Relaxed structures: Pnnm Pd2B(110) on Pnma BaH2(001)

4 cells of Pd2B(110) on 3 of BaH2(001), with [1-10] along [100]; the film is strained by −1.3% and −3.1% in the plane and +2.0% along its normal. The learned potential PET-MAD placed the film on the substrate, for up to three pairs of terminations. DFT then relaxed up to 6 Å on each side of the interface, with the rest of the substrate held and the rest of the film rigid, and the same atoms of each slab alone.

The interface (32 B, 30 Ba, 60 H and 64 Pd atoms), relaxed in r2SCAN+rVV10:
186
Lattice="0 6.7464 0 -12.382 0 0 0 0 46.08" pbc="T T F"
H -11.336 6.551 6.893
H -7.209 6.551 6.893
H -3.082 6.551 6.893
Ba -9.281 5.079 7.116
Ba -5.153 5.079 7.116
Ba -1.026 5.079 7.116
H -9.284 2.511 7.318
H -5.156 2.511 7.318
H -1.029 2.511 7.318
H -11.348 4.31 8.477
H -7.22 4.31 8.477
H -3.093 4.31 8.477
Ba -11.348 1.731 8.771
Ba -7.221 1.731 8.771
Ba -3.093 1.731 8.771
H -9.29 6.496 9.377
H -5.162 6.496 9.377
H -1.035 6.496 9.377
H -9.289 3.169 10.419
H -5.162 3.169 10.419
H -1.035 3.169 10.419
Ba -11.349 5.122 10.942
Ba -7.222 5.122 10.942
Ba -3.094 5.122 10.942
H -11.351 0.974 11.286
H -7.223 0.974 11.286
H -3.096 0.974 11.286
H -9.287 5.764 12.365
H -5.159 5.764 12.365
H -1.032 5.764 12.365
Ba -9.287 1.619 12.709
Ba -5.159 1.619 12.709
Ba -1.032 1.619 12.709
H -11.35 3.572 13.242
H -7.223 3.572 13.242
H -3.095 3.572 13.242
H -11.35 0.199 14.303
H -7.223 0.199 14.303
H -3.095 0.199 14.303
Ba -9.287 4.992 14.836
Ba -5.159 4.992 14.836
Ba -1.032 4.992 14.836
H -9.287 2.391 15.181
H -5.159 2.391 15.181
H -1.032 2.391 15.181
H -11.35 4.355 16.278
H -7.223 4.355 16.278
H -3.095 4.355 16.278
Ba -11.35 1.754 16.622
Ba -7.223 1.754 16.622
Ba -3.095 1.754 16.622
H -9.287 6.548 17.155
H -5.159 6.548 17.155
H -1.032 6.548 17.155
H -9.287 3.174 18.217
H -5.159 3.174 18.217
H -1.032 3.174 18.217
Ba -11.35 5.127 18.75
Ba -7.223 5.127 18.75
Ba -3.095 5.127 18.75
H -11.35 0.982 19.094
H -7.223 0.982 19.094
H -3.095 0.982 19.094
H -1.032 5.747 20.13
H -9.29 5.749 20.17
H -5.157 5.749 20.17
Ba -1.032 1.57 20.514
Ba -9.289 1.597 20.551
Ba -5.158 1.597 20.551
H -11.361 3.539 21.081
H -3.09 3.538 21.08
H -7.225 3.562 21.171
H -11.367 0.094 22.006
H -7.226 0.129 22.012
H -3.086 0.094 22.005
Ba -1.037 4.888 22.547
Ba -9.332 4.976 22.632
Ba -5.123 4.975 22.632
H -1.037 2.301 23.009
H -9.306 2.43 23.041
H -5.149 2.429 23.041
H -11.421 4.543 24.281
H -3.038 4.541 24.279
Ba -7.228 1.644 24.438
Ba -11.354 1.604 24.46
Ba -3.103 1.603 24.46
H -9.292 6.672 24.548
H -5.168 6.67 24.549
H -7.232 5.302 24.749
H -1.04 6.075 24.908
Pd -11.967 5.299 25.777
Pd -2.496 5.299 25.776
Pd -8.67 5.637 25.866
Pd -5.795 5.636 25.866
Pd -1.042 3.233 27.142
Pd -10.306 3.321 27.085
Pd -4.159 3.321 27.083
B -4.133 5.392 27.149
Pd -7.233 3.369 27.169
B -10.331 5.392 27.151
B -1.041 5.277 27.332
B -8.78 1.995 27.375
B -5.686 1.996 27.375
B -7.232 5.429 27.39
Pd -1.042 0.583 27.456
B -11.872 1.962 27.451
B -2.594 1.962 27.452
Pd -10.321 0.652 27.653
Pd -4.145 0.652 27.652
Pd -7.233 0.718 27.767
Pd -11.842 5.191 28.68
Pd -8.821 5.202 28.732
Pd -5.644 5.202 28.731
Pd -2.624 5.191 28.679
Pd -11.879 2.476 29.499
Pd -8.793 2.476 29.493
Pd -5.674 2.476 29.493
Pd -2.587 2.477 29.499
Pd -1.042 0.208 30.416
Pd -10.335 0.217 30.505
Pd -7.233 0.207 30.52
Pd -4.132 0.217 30.505
B -11.88 5.622 30.813
B -8.789 5.619 30.839
B -5.678 5.619 30.839
B -2.587 5.622 30.812
B -1.042 2.233 30.901
B -10.328 2.253 30.898
B -7.233 2.251 30.879
B -4.139 2.253 30.898
Pd -10.336 4.301 31.239
Pd -7.233 4.298 31.227
Pd -4.131 4.301 31.239
Pd -1.042 4.303 31.221
Pd -11.877 2.025 32.295
Pd -8.781 2.025 32.295
Pd -5.686 2.025 32.295
Pd -2.59 2.025 32.295
Pd -11.877 6.069 32.978
Pd -8.782 6.069 32.978
Pd -5.686 6.069 32.978
Pd -2.591 6.069 32.978
Pd -10.33 3.841 34.044
Pd -7.234 3.841 34.044
Pd -4.139 3.841 34.044
Pd -1.043 3.841 34.044
B -11.878 2.506 34.391
B -8.783 2.506 34.391
B -5.687 2.506 34.391
B -2.592 2.506 34.391
B -10.33 5.875 34.401
B -7.235 5.875 34.401
B -4.139 5.875 34.401
B -1.044 5.875 34.401
Pd -10.329 1.167 34.751
Pd -7.234 1.167 34.751
Pd -4.138 1.167 34.751
Pd -1.043 1.167 34.751
Pd -11.877 5.645 35.815
Pd -8.782 5.645 35.815
Pd -5.686 5.645 35.815
Pd -2.591 5.645 35.815
Pd -11.875 2.95 36.47
Pd -8.779 2.95 36.47
Pd -5.684 2.95 36.47
Pd -2.588 2.95 36.47
Pd -10.328 0.617 37.545
Pd -7.233 0.617 37.545
Pd -4.137 0.617 37.545
Pd -1.042 0.617 37.545
B -10.327 2.694 37.913
B -7.231 2.694 37.913
B -4.136 2.694 37.913
B -1.04 2.694 37.913
B -11.878 6.076 37.982
B -8.782 6.076 37.982
B -5.687 6.076 37.982
B -2.591 6.076 37.982
Pd -10.33 4.757 38.36
Pd -7.235 4.757 38.36
Pd -4.139 4.757 38.36
Pd -1.044 4.757 38.36
Pd -11.875 2.436 39.205
Pd -8.78 2.436 39.205
Pd -5.684 2.436 39.205
Pd -2.588 2.436 39.205

The strained slab of Pnnm Pd2B(110) alone (32 B and 64 Pd atoms), relaxed in r2SCAN+rVV10:
96
Lattice="0 6.7464 0 -12.382 0 0 0 0 26.88" pbc="T T F"
Pd -11.88 5.638 6.859
Pd -8.785 5.641 6.86
Pd -5.689 5.64 6.86
Pd -2.594 5.64 6.86
Pd -10.333 3.338 7.771
Pd -7.237 3.338 7.771
Pd -4.142 3.337 7.771
Pd -1.046 3.337 7.771
B -11.881 2.009 8.104
B -8.785 2.009 8.104
B -5.69 2.009 8.104
B -2.594 2.008 8.104
B -10.333 5.39 8.161
B -7.237 5.39 8.16
B -4.142 5.39 8.161
B -1.046 5.39 8.16
Pd -10.334 0.712 8.501
Pd -7.238 0.712 8.501
Pd -4.142 0.712 8.502
Pd -1.046 0.712 8.501
Pd -11.881 5.117 9.599
Pd -8.785 5.117 9.599
Pd -5.69 5.117 9.599
Pd -2.594 5.117 9.599
Pd -11.881 2.424 10.262
Pd -8.785 2.424 10.262
Pd -5.69 2.424 10.262
Pd -2.594 2.424 10.262
Pd -10.333 0.156 11.287
Pd -7.238 0.156 11.287
Pd -4.142 0.156 11.287
Pd -1.046 0.156 11.287
B -10.333 2.192 11.676
B -7.238 2.192 11.676
B -4.142 2.192 11.675
B -1.046 2.192 11.675
B -11.881 5.567 11.673
B -8.785 5.567 11.673
B -5.69 5.567 11.673
B -2.594 5.567 11.673
Pd -10.333 4.23 12.054
Pd -7.238 4.23 12.054
Pd -4.142 4.23 12.054
Pd -1.047 4.23 12.054
Pd -11.881 1.965 13.099
Pd -8.786 1.965 13.099
Pd -5.69 1.965 13.099
Pd -2.595 1.965 13.099
Pd -11.881 6.01 13.782
Pd -8.786 6.01 13.782
Pd -5.691 6.01 13.782
Pd -2.595 6.01 13.782
Pd -10.334 3.782 14.849
Pd -7.239 3.782 14.849
Pd -4.143 3.782 14.849
Pd -1.048 3.782 14.849
B -11.883 2.447 15.196
B -8.787 2.447 15.196
B -5.692 2.447 15.196
B -2.596 2.447 15.196
B -10.335 5.815 15.205
B -7.239 5.815 15.205
B -4.144 5.815 15.205
B -1.048 5.815 15.205
Pd -10.334 1.108 15.555
Pd -7.238 1.108 15.555
Pd -4.143 1.108 15.555
Pd -1.047 1.108 15.555
Pd -11.882 5.586 16.619
Pd -8.786 5.586 16.619
Pd -5.691 5.586 16.619
Pd -2.595 5.586 16.619
Pd -11.879 2.891 17.274
Pd -8.784 2.891 17.274
Pd -5.688 2.891 17.274
Pd -2.592 2.891 17.274
Pd -10.333 0.558 18.349
Pd -7.237 0.558 18.349
Pd -4.142 0.558 18.349
Pd -1.046 0.558 18.349
B -10.331 2.634 18.717
B -7.236 2.634 18.717
B -4.14 2.634 18.717
B -1.045 2.634 18.717
B -11.882 6.017 18.786
B -8.787 6.017 18.786
B -5.691 6.017 18.786
B -2.596 6.017 18.786
Pd -10.335 4.698 19.164
Pd -7.239 4.698 19.164
Pd -4.144 4.698 19.164
Pd -1.048 4.698 19.164
Pd -11.879 2.377 20.009
Pd -8.784 2.377 20.009
Pd -5.688 2.377 20.009
Pd -2.593 2.377 20.009
